Relaxed point defects in MnGe2 (I4/mcm)

Each is one defect in a periodic cell, named by the atoms that it adds and removes. Nearby atoms may have rearranged, and its site needn't be the most stable one. Unless it was free, the lattice is the bulk crystal's, which may come from another functional.

Sb in place of one Mn atom (Ge32Mn15Sb, net moment 3.4 μB), relaxed in r2SCAN:
48
Lattice="6.0146 6.0146 -5.0407 -6.0146 -6.0146 -5.0407 -6.0156 6.0156 5.0407" pbc="T T T"
Sb 0 0 -8.821
Ge 0.977 2.292 -7.394
Ge -2.312 0.938 -7.34
Mn -3.029 -2.986 -6.301
Mn 0 0 -6.312
Mn -2.987 3.028 -6.301
Ge -5.078 3.703 -5.261
Ge 3.723 5.038 -5.207
Ge -5.017 -2.092 -5.003
Ge -2.078 -0.97 -5.019
Ge -3.902 0.965 -4.956
Ge -0.947 2.106 -4.988
Ge 0.941 3.9 -5.017
Ge -2.092 5.037 -5.013
Mn -3.036 -3.036 -3.781
Mn -6.015 0 -3.784
Mn 0 0 -3.781
Mn 3.036 3.036 -3.781
Mn -3.05 3.05 -3.781
Mn 0 6.015 -3.777
Ge -2.106 0.947 -2.573
Ge -0.965 3.902 -2.605
Ge 2.092 5.017 -2.558
Ge -2.093 7.014 -2.558
Ge 0.964 8.128 -2.605
Ge -6.994 -2.091 -2.548
Ge -3.9 -0.941 -2.544
Ge -8.13 0.942 -2.544
Ge -5.037 2.092 -2.548
Ge 0.97 2.078 -2.542
Ge -6.992 3.724 -2.354
Ge -3.703 5.078 -2.3
Mn -6.015 0 -1.26
Mn -3.028 2.987 -1.26
Mn 0 6.015 -1.26
Mn -2.987 9.001 -1.26
Mn 0 0 -1.249
Ge -9.738 0.978 -0.167
Ge -0.938 2.312 -0.221
Ge -3.923 0.979 0.028
Ge -6.957 2.116 0.024
Ge -3.937 6.985 0.022
Ge -0.999 8.107 0.038
Ge -5.068 3.91 0.053
Ge -2.113 5.051 0.085
Mn -2.965 2.965 1.26
Ge -6.985 3.937 2.498
Ge -3.91 5.068 2.467

Sb in place of one Ge atom (Ge31Mn16Sb), relaxed in r2SCAN:
48
Lattice="6.0146 6.0146 -5.0407 -6.0146 -6.0146 -5.0407 -6.0156 6.0156 5.0407" pbc="T T T"
Ge -2.073 0.935 -7.521
Ge 0.96 2.056 -7.505
Mn -0.002 -0.003 -6.299
Mn -3.011 3.005 -6.299
Mn 3.01 3.013 -6.298
Sb -5.144 -2.136 -5.041
Ge -2.049 -0.934 -5.041
Ge -3.942 0.958 -5.041
Ge -0.93 2.077 -5.041
Ge -5.081 3.925 -5.041
Ge 0.916 3.923 -5.041
Ge 3.946 5.047 -5.041
Ge -2.057 5.072 -5.041
Mn -6.032 0.038 -3.769
Mn -0.002 -0.003 -3.782
Mn -3.011 3.005 -3.782
Mn 3.01 3.013 -3.783
Mn -6.006 6.014 -3.779
Mn 0.005 6.018 -3.783
Ge -2.073 0.935 -2.56
Ge 0.96 2.056 -2.577
Ge -0.951 3.968 -2.577
Ge 2.116 5.123 -2.604
Ge -6.966 -2.047 -2.464
Ge -8.1 0.923 -2.52
Ge -5.076 2.077 -2.52
Ge -6.946 3.947 -2.52
Ge -3.934 5.09 -2.52
Ge -2.085 6.938 -2.52
Ge 0.938 8.092 -2.52
Ge -3.899 -0.891 -2.437
Mn -6.009 0.003 -1.257
Mn -8.986 2.992 -1.272
Mn -3.009 3.018 -1.261
Mn -0.017 6.052 -1.272
Ge -9.927 0.898 0
Ge -3.975 0.939 0
Ge -1.05 1.958 0
Ge -6.916 2.076 0
Ge -5.098 3.942 0
Ge -2.11 5.111 0
Ge -3.951 6.966 0
Ge -0.932 8.122 0
Mn -8.986 2.992 1.272
Mn -3.009 3.018 1.261
Ge -6.946 3.947 2.52
Ge -3.934 5.09 2.52
Mn -6.006 6.014 3.779

Ga in place of one Mn atom (GaGe32Mn15, net moment 4.1 μB), relaxed in r2SCAN:
48
Lattice="6.0146 6.0146 -5.0407 -6.0146 -6.0146 -5.0407 -6.0156 6.0156 5.0407" pbc="T T T"
Ga 0 0 -8.821
Ge -2.194 0.948 -7.379
Ge 0.977 2.185 -7.409
Mn 0 0 -6.408
Mn -3.013 -3.002 -6.301
Mn -3.003 3.013 -6.301
Ge -5.067 3.822 -5.223
Ge 3.83 5.037 -5.193
Ge -5.036 -2.117 -5.078
Ge -2.094 -0.967 -5.106
Ge -3.915 0.977 -5.079
Ge -0.949 2.109 -5.079
Ge 0.954 3.896 -5.11
Ge -2.094 5.044 -5.102
Mn -3.03 -3.03 -3.781
Mn -6.015 0 -3.784
Mn 0 0 -3.781
Mn -3.044 3.044 -3.781
Mn 3.03 3.03 -3.781
Mn 0 6.015 -3.777
Ge -6.986 -2.093 -2.459
Ge -3.896 -0.954 -2.451
Ge -2.109 0.949 -2.482
Ge -8.134 0.955 -2.451
Ge -5.044 2.094 -2.459
Ge 0.967 2.094 -2.455
Ge -0.977 3.915 -2.482
Ge 2.117 5.036 -2.483
Ge -2.118 6.994 -2.483
Ge 0.976 8.116 -2.482
Ge -6.993 3.83 -2.368
Ge -3.822 5.067 -2.338
Mn -6.015 0 -1.26
Mn -3.013 3.003 -1.26
Mn 0 6.015 -1.26
Mn -3.002 9.017 -1.26
Mn 0 0 -1.153
Ge -9.845 0.978 -0.152
Ge -0.948 2.194 -0.182
Ge -3.922 0.971 -0.061
Ge -6.97 2.12 -0.069
Ge -3.922 6.983 -0.065
Ge -5.066 3.907 -0.038
Ge -2.101 5.039 -0.039
Ge -0.979 8.132 -0.037
Mn -2.971 2.971 1.26
Ge -6.983 3.922 2.586
Ge -3.907 5.066 2.558

Ga in place of one Ge atom (GaGe31Mn16), relaxed in r2SCAN:
48
Lattice="6.0146 6.0146 -5.0407 -6.0146 -6.0146 -5.0407 -6.0156 6.0156 5.0407" pbc="T T T"
Ge -2.088 0.919 -7.565
Ge 0.939 2.076 -7.593
Mn 0.002 0.009 -6.301
Mn -2.999 3.01 -6.301
Mn 3.001 3.002 -6.299
Ga -5.033 -2.025 -5.041
Ge -2.073 -0.951 -5.041
Ge -3.958 0.935 -5.041
Ge -0.918 2.09 -5.041
Ge -5.09 3.937 -5.041
Ge 0.915 3.923 -5.041
Ge -2.072 5.078 -5.041
Ge 3.943 5.071 -5.041
Mn -6.03 0.034 -3.77
Mn 0.002 0.009 -3.78
Mn -2.999 3.01 -3.78
Mn 3.001 3.002 -3.782
Mn -6.019 6.007 -3.779
Mn -0.005 6.009 -3.782
Ge -6.946 -2.068 -2.552
Ge -3.938 -0.931 -2.555
Ge -8.109 0.914 -2.52
Ge -2.088 0.919 -2.516
Ge -5.07 2.066 -2.519
Ge 0.939 2.076 -2.489
Ge -0.932 3.946 -2.489
Ge -6.958 3.953 -2.522
Ge -3.932 5.092 -2.52
Ge 2.076 5.084 -2.486
Ge -2.094 6.929 -2.52
Ge 0.945 8.08 -2.522
Mn -6.02 -0.006 -1.258
Mn -8.99 2.993 -1.271
Mn -3.017 3.004 -1.262
Mn -0.015 6.048 -1.271
Ge -3.952 0.936 0
Ge -9.993 0.987 0
Ge -0.982 2.026 0
Ge -6.927 2.088 0
Ge -5.086 3.934 0
Ge -2.022 5.045 0
Ge -3.945 6.951 0
Ge -0.921 8.111 0
Mn -8.99 2.993 1.271
Mn -3.017 3.004 1.262
Ge -6.958 3.953 2.522
Ge -3.932 5.092 2.52
Mn -6.019 6.007 3.779

Li in place of one Mn atom (Ge32LiMn15, net moment 3.3 μB), relaxed in r2SCAN:
48
Lattice="6.0146 6.0146 -5.0407 -6.0146 -6.0146 -5.0407 -6.0156 6.0156 5.0407" pbc="T T T"
Li 0 0 -8.821
Ge 0.982 2.124 -7.451
Ge -2.147 0.961 -7.432
Mn -3.017 -2.998 -6.301
Mn 0 0 -6.331
Mn -3.005 3.01 -6.301
Ge -5.055 3.869 -5.17
Ge 3.89 5.032 -5.151
Ge -5.048 -2.131 -5.059
Ge -3.904 0.984 -5.064
Ge 0.969 3.89 -5.086
Ge -2.106 5.044 -5.084
Ge -2.107 -0.985 -5.036
Ge -0.965 2.129 -5.028
Mn -3.045 -3.045 -3.781
Mn -6.015 0 -3.781
Mn 0 0 -3.781
Mn 3.045 3.045 -3.781
Mn -3.051 3.051 -3.781
Mn 0 6.015 -3.78
Ge -6.986 -2.105 -2.477
Ge -3.89 -0.969 -2.475
Ge -8.141 0.97 -2.475
Ge -2.129 0.965 -2.533
Ge -5.044 2.106 -2.477
Ge 0.985 2.107 -2.525
Ge -0.984 3.904 -2.498
Ge 2.131 5.048 -2.502
Ge -2.132 6.982 -2.502
Ge 0.983 8.126 -2.498
Ge -6.998 3.891 -2.41
Ge -3.869 5.055 -2.391
Mn -6.015 0 -1.26
Mn -3.01 3.005 -1.26
Mn 0 6.015 -1.26
Mn -2.999 9.014 -1.26
Mn 0 0 -1.23
Ge -9.906 0.983 -0.11
Ge -0.961 2.147 -0.129
Ge -3.909 0.972 -0.043
Ge -6.984 2.126 -0.045
Ge -5.051 3.887 0.013
Ge -2.112 5.031 -0.023
Ge -3.908 7.001 0.005
Ge -0.968 8.147 -0.018
Mn -2.964 2.964 1.26
Ge -7.001 3.908 2.516
Ge -3.887 5.051 2.507

Li in place of one Ge atom (Ge31LiMn16, net moment 0.6 μB), relaxed in r2SCAN:
48
Lattice="6.0146 6.0146 -5.0407 -6.0146 -6.0146 -5.0407 -6.0156 6.0156 5.0407" pbc="T T T"
Mn -0.095 -0.013 -8.784
Ge 0.965 2.043 -7.658
Ge -2.108 0.933 -7.545
Mn -2.994 -2.912 -6.338
Mn -3.013 2.993 -6.307
Ge -5.081 -2.115 -5.041
Ge -2.07 -0.907 -5.041
Ge -3.969 0.964 -5.041
Ge -0.909 2.049 -5.041
Ge 0.958 3.916 -5.041
Ge -4.976 4.106 -5.041
Ge -1.758 4.766 -5.041
Ge 3.914 5.078 -5.041
Mn -6.046 0.02 -3.782
Mn -3.013 2.993 -3.774
Mn 0.015 6.02 -3.774
Mn -2.994 -2.912 -3.744
Ge -6.944 -2.078 -2.596
Ge -3.945 5.132 -2.601
Ge -2.125 6.953 -2.601
Ge -3.94 -0.899 -2.505
Ge -2.108 0.933 -2.536
Ge -5.089 2.082 -2.52
Ge -6.939 3.932 -2.52
Ge 2.074 5.116 -2.536
Ge 0.926 8.096 -2.52
Ge -8.139 0.938 -2.44
Ge 0.965 2.043 -2.424
Ge -0.929 3.937 -2.444
Mn -6 0.005 -1.267
Mn -0.095 -0.013 -1.297
Mn -3.027 3.039 -1.259
Mn -6.013 6.01 -1.254
Mn -0.032 6.035 -1.259
Mn -3.003 9.02 -1.254
Li -9.854 0.832 0
Ge -3.971 0.962 0
Ge -7.113 1.969 0
Ge -0.892 2.074 0
Ge -5.153 3.902 0
Ge -2.101 5.109 0
Ge -3.926 6.934 0
Ge -0.895 8.161 0
Mn -3.027 3.039 1.259
Mn -6.013 6.01 1.254
Mn -3.003 9.02 1.254
Ge -6.939 3.932 2.52
Ge -3.945 5.132 2.601

Mo in place of one Mn atom (Ge32Mn15Mo, net moment 3.2 μB), relaxed in r2SCAN:
48
Lattice="6.0146 6.0146 -5.0407 -6.0146 -6.0146 -5.0407 -6.0156 6.0156 5.0407" pbc="T T T"
Mo 0 0 -8.821
Ge -2.101 0.908 -7.47
Ge 0.926 2.112 -7.505
Mn 0 0 -6.281
Mn -3.011 3.004 -6.301
Mn 3.002 3.013 -6.301
Ge -5.09 -2.067 -5.151
Ge -2.064 -0.93 -5.144
Ge -3.969 0.939 -5.129
Ge -0.909 2.074 -5.114
Ge -5.108 3.915 -5.131
Ge 0.912 3.934 -5.142
Ge -2.047 5.086 -5.143
Ge 3.903 5.089 -5.097
Mn -2.976 -2.976 -3.781
Mn -6.015 0 -3.783
Mn 0 0 -3.781
Mn -2.999 2.999 -3.781
Mn 2.976 2.976 -3.781
Mn 0 6.015 -3.778
Ge -6.941 3.904 -2.464
Ge -6.944 -2.046 -2.418
Ge -3.934 -0.912 -2.419
Ge -8.096 0.913 -2.419
Ge -2.074 0.909 -2.447
Ge -5.086 2.047 -2.418
Ge 0.93 2.064 -2.417
Ge -0.939 3.969 -2.432
Ge -3.915 5.108 -2.43
Ge 2.067 5.09 -2.41
Ge -2.068 6.94 -2.41
Ge 0.938 8.062 -2.432
Mn -6.015 0 -1.26
Mn 0 0 -1.28
Mn -9.017 3.003 -1.26
Mn -3.004 3.011 -1.26
Mn 0 6.015 -1.26
Ge -9.918 0.927 -0.056
Ge -3.969 0.93 -0.102
Ge -6.928 2.082 -0.101
Ge -0.908 2.101 -0.091
Ge -5.107 3.941 -0.073
Ge -2.047 5.077 -0.089
Ge -3.951 6.946 -0.104
Ge -0.925 8.083 -0.11
Mn -3.016 3.016 1.26
Ge -6.946 3.951 2.624
Ge -3.941 5.107 2.594

Mo in place of one Ge atom (Ge31Mn16Mo, net moment 2 μB), relaxed in r2SCAN:
48
Lattice="6.0146 6.0146 -5.0407 -6.0146 -6.0146 -5.0407 -6.0156 6.0156 5.0407" pbc="T T T"
Mn -0.055 -0.007 -8.825
Ge 0.991 2.017 -7.739
Ge -2.088 0.921 -7.568
Mn -3 -2.952 -6.297
Mn -2.994 2.976 -6.299
Ge -5.061 -2.123 -5.041
Ge -2.073 -0.929 -5.041
Ge -3.956 0.949 -5.041
Ge -0.909 2.084 -5.041
Ge 0.924 3.917 -5.041
Ge -5.037 4.008 -5.041
Ge -2.015 5.023 -5.041
Ge 3.936 5.08 -5.041
Mn -3 -2.952 -3.784
Mn -6.059 0.016 -3.776
Mn -2.994 2.976 -3.783
Mn 0.031 6.001 -3.783
Ge -3.961 5.138 -2.678
Ge -2.131 6.969 -2.678
Ge -0.942 3.949 -2.557
Ge -6.956 -2.066 -2.484
Ge -3.928 -0.919 -2.528
Ge -2.088 0.921 -2.513
Ge -5.077 2.07 -2.52
Ge -6.956 3.948 -2.52
Ge 2.086 5.095 -2.513
Ge 0.938 8.084 -2.52
Ge -8.145 0.954 -2.363
Ge 0.991 2.017 -2.342
Mn -5.983 -0.014 -1.258
Mn -0.055 -0.007 -1.256
Mn -3.023 3.052 -1.264
Mn -5.995 6.014 -1.264
Mn -0.045 6.031 -1.264
Mn -3.007 9.002 -1.264
Mo -9.891 0.869 0
Ge -3.957 0.949 0
Ge -7.016 2.03 0
Ge -0.884 2.053 0
Ge -5.142 3.907 0
Ge -2.092 5.1 0
Ge -3.911 6.919 0
Ge -0.9 8.149 0
Mn -3.023 3.052 1.264
Mn -5.995 6.014 1.264
Mn -3.007 9.002 1.264
Ge -6.956 3.948 2.52
Ge -3.961 5.138 2.678

Ni in place of one Mn atom (Ge32Mn15Ni, net moment 2.3 μB), relaxed in r2SCAN:
48
Lattice="6.0146 6.0146 -5.0407 -6.0146 -6.0146 -5.0407 -6.0156 6.0156 5.0407" pbc="T T T"
Ni 0 0 -8.821
Ge 0.946 2.11 -7.666
Ge -2.089 0.947 -7.638
Mn -3.022 -2.993 -6.301
Mn 0 0 -6.305
Mn -3.001 3.015 -6.301
Ge -5.069 3.927 -4.964
Ge -5.071 -2.119 -4.931
Ge -2.097 -0.947 -4.932
Ge -3.931 0.963 -4.938
Ge -0.936 2.097 -4.937
Ge 0.951 3.903 -4.943
Ge -2.08 5.05 -4.93
Ge 3.905 5.069 -4.935
Mn -3.019 -3.019 -3.781
Mn -6.015 0 -3.78
Mn 0 0 -3.781
Mn -3.02 3.02 -3.781
Mn 3.019 3.019 -3.781
Mn 0 6.015 -3.781
Ge -6.981 -2.079 -2.631
Ge -3.903 -0.951 -2.618
Ge -2.097 0.936 -2.624
Ge -8.127 0.952 -2.618
Ge -5.05 2.08 -2.631
Ge 0.947 2.097 -2.629
Ge -6.961 3.906 -2.626
Ge -0.963 3.931 -2.623
Ge -3.927 5.069 -2.597
Ge 2.119 5.071 -2.63
Ge -2.12 6.959 -2.63
Ge 0.963 8.1 -2.623
Mn -6.015 0 -1.26
Mn 0 0 -1.256
Mn -3.015 3.001 -1.26
Mn 0 6.015 -1.26
Mn -2.994 9.008 -1.26
Ge -9.921 0.947 0.105
Ge -3.935 0.966 0.111
Ge -6.966 2.112 0.098
Ge -0.947 2.089 0.077
Ge -5.079 3.918 0.104
Ge -2.085 5.052 0.103
Ge -3.918 6.963 0.108
Ge -0.944 8.134 0.11
Mn -2.996 2.996 1.26
Ge -6.963 3.918 2.412
Ge -3.918 5.079 2.417

Ni in place of one Ge atom (Ge31Mn16Ni, net moment 0.8 μB), relaxed in r2SCAN:
48
Lattice="6.0146 6.0146 -5.0407 -6.0146 -6.0146 -5.0407 -6.0156 6.0156 5.0407" pbc="T T T"
Mn -0.056 -0.001 -8.822
Ge 1.003 2.005 -7.759
Ge -2.089 0.924 -7.533
Mn -3.006 -2.952 -6.3
Mn -2.997 2.992 -6.303
Ge -5.088 -2.11 -5.041
Ge -2.063 -0.916 -5.041
Ge -3.958 0.966 -5.041
Ge -0.902 2.092 -5.041
Ge 0.915 3.909 -5.041
Ge -5.004 4.051 -5.041
Ge -2.048 5.056 -5.041
Ge 3.923 5.071 -5.041
Mn -3.006 -2.952 -3.781
Mn -6.043 0.01 -3.783
Mn -2.997 2.992 -3.778
Mn 0.015 6.004 -3.778
Ge -3.941 5.137 -2.682
Ge -2.13 6.949 -2.682
Ge -6.963 -2.059 -2.497
Ge -3.931 -0.918 -2.493
Ge -2.089 0.924 -2.548
Ge -5.071 2.064 -2.52
Ge -6.945 3.937 -2.52
Ge -0.948 3.955 -2.544
Ge 2.084 5.096 -2.548
Ge 0.943 8.079 -2.52
Ge -8.145 0.934 -2.358
Ge 1.003 2.005 -2.323
Mn -5.999 -0.01 -1.262
Mn -0.056 -0.001 -1.259
Mn -3.017 3.036 -1.258
Mn -6 6.009 -1.262
Mn -0.028 6.024 -1.258
Mn -3.002 9.007 -1.262
Ni -9.846 0.824 0
Ge -3.974 0.951 0
Ge -7.059 1.996 0
Ge -0.897 2.081 0
Ge -5.135 3.913 0
Ge -2.085 5.092 0
Ge -3.932 6.94 0
Ge -0.906 8.143 0
Mn -3.017 3.036 1.258
Mn -6 6.009 1.262
Mn -3.002 9.007 1.262
Ge -6.945 3.937 2.52
Ge -3.941 5.137 2.682

Fe in place of one Mn atom (FeGe32Mn15, net moment 0.5 μB), relaxed in r2SCAN:
48
Lattice="6.0146 6.0146 -5.0407 -6.0146 -6.0146 -5.0407 -6.0156 6.0156 5.0407" pbc="T T T"
Fe 0 0 -8.821
Ge -2.09 0.931 -7.66
Ge 0.94 2.082 -7.673
Mn -3.008 -3.007 -6.301
Mn 0 0 -6.316
Mn -3.005 3.01 -6.301
Mn 3.008 3.007 -6.301
Ge -5.08 -2.098 -4.943
Ge -2.077 -0.947 -4.935
Ge -3.94 0.948 -4.936
Ge -0.93 2.088 -4.944
Ge -5.084 3.925 -4.941
Ge 0.933 3.919 -4.936
Ge -2.076 5.066 -4.939
Ge 3.933 5.075 -4.929
Mn -3.013 -3.013 -3.781
Mn -6.015 0 -3.78
Mn 0 0 -3.781
Mn -3.012 3.012 -3.781
Mn 3.013 3.013 -3.781
Mn 0 6.015 -3.781
Ge -6.964 -2.075 -2.622
Ge -3.919 -0.933 -2.625
Ge -8.112 0.934 -2.625
Ge -2.088 0.93 -2.617
Ge -5.066 2.076 -2.622
Ge 0.947 2.077 -2.626
Ge -6.955 3.934 -2.632
Ge -0.948 3.94 -2.625
Ge -3.925 5.084 -2.62
Ge 2.098 5.08 -2.618
Ge -2.099 6.95 -2.618
Ge 0.947 8.09 -2.625
Mn -6.015 0 -1.26
Mn -3.01 3.005 -1.26
Mn 0 6.015 -1.26
Mn 0 0 -1.246
Ge -9.949 0.941 0.112
Ge -3.939 0.95 0.102
Ge -6.948 2.097 0.104
Ge -0.931 2.09 0.099
Ge -5.086 3.928 0.097
Ge -2.076 5.068 0.105
Ge -3.938 6.962 0.106
Ge -0.936 8.114 0.098
Mn -3.004 3.004 1.26
Ge -6.962 3.938 2.414
Ge -3.928 5.086 2.424

Fe in place of one Ge atom (FeGe31Mn16, net moment 2.7 μB), relaxed in r2SCAN:
48
Lattice="6.0146 6.0146 -5.0407 -6.0146 -6.0146 -5.0407 -6.0156 6.0156 5.0407" pbc="T T T"
Mn -0.061 -0.037 -8.802
Ge 0.998 2.009 -7.641
Ge -2.078 0.919 -7.535
Mn -2.97 -2.947 -6.32
Mn -2.993 2.995 -6.304
Ge -5.045 -2.117 -5.041
Ge -2.059 -0.909 -5.041
Ge -3.953 0.965 -5.041
Ge -0.909 2.085 -5.041
Ge 0.922 3.917 -5.041
Ge -4.985 4.065 -5.041
Ge -2.036 5.043 -5.041
Ge 3.916 5.067 -5.041
Mn -2.97 -2.947 -3.762
Mn -6.032 -0.007 -3.782
Mn -2.993 2.995 -3.778
Mn 0.012 6.001 -3.778
Ge -3.938 5.133 -2.651
Ge -2.125 6.945 -2.651
Ge -6.938 -2.084 -2.5
Ge -3.927 -0.93 -2.495
Ge -2.078 0.919 -2.546
Ge -5.065 2.058 -2.52
Ge -6.933 3.926 -2.52
Ge -0.923 3.93 -2.54
Ge 2.088 5.085 -2.546
Ge 0.95 8.072 -2.52
Ge -8.14 0.93 -2.39
Ge 0.998 2.009 -2.44
Mn -6.002 -0.014 -1.263
Mn -0.061 -0.037 -1.279
Mn -3 3.025 -1.259
Mn -0.018 6.007 -1.259
Mn -6.001 6.001 -1.25
Mn -2.994 9.009 -1.25
Ge -3.973 0.945 0
Fe -10.208 1.186 0
Ge -7.072 1.978 0
Ge -0.891 2.038 0
Ge -5.12 3.91 0
Ge -2.081 5.089 0
Ge -3.916 6.923 0
Ge -0.903 8.128 0
Mn -6.001 6.001 1.25
Mn -2.994 9.009 1.25
Mn -3 3.025 1.259
Ge -6.933 3.926 2.52
Ge -3.938 5.133 2.651
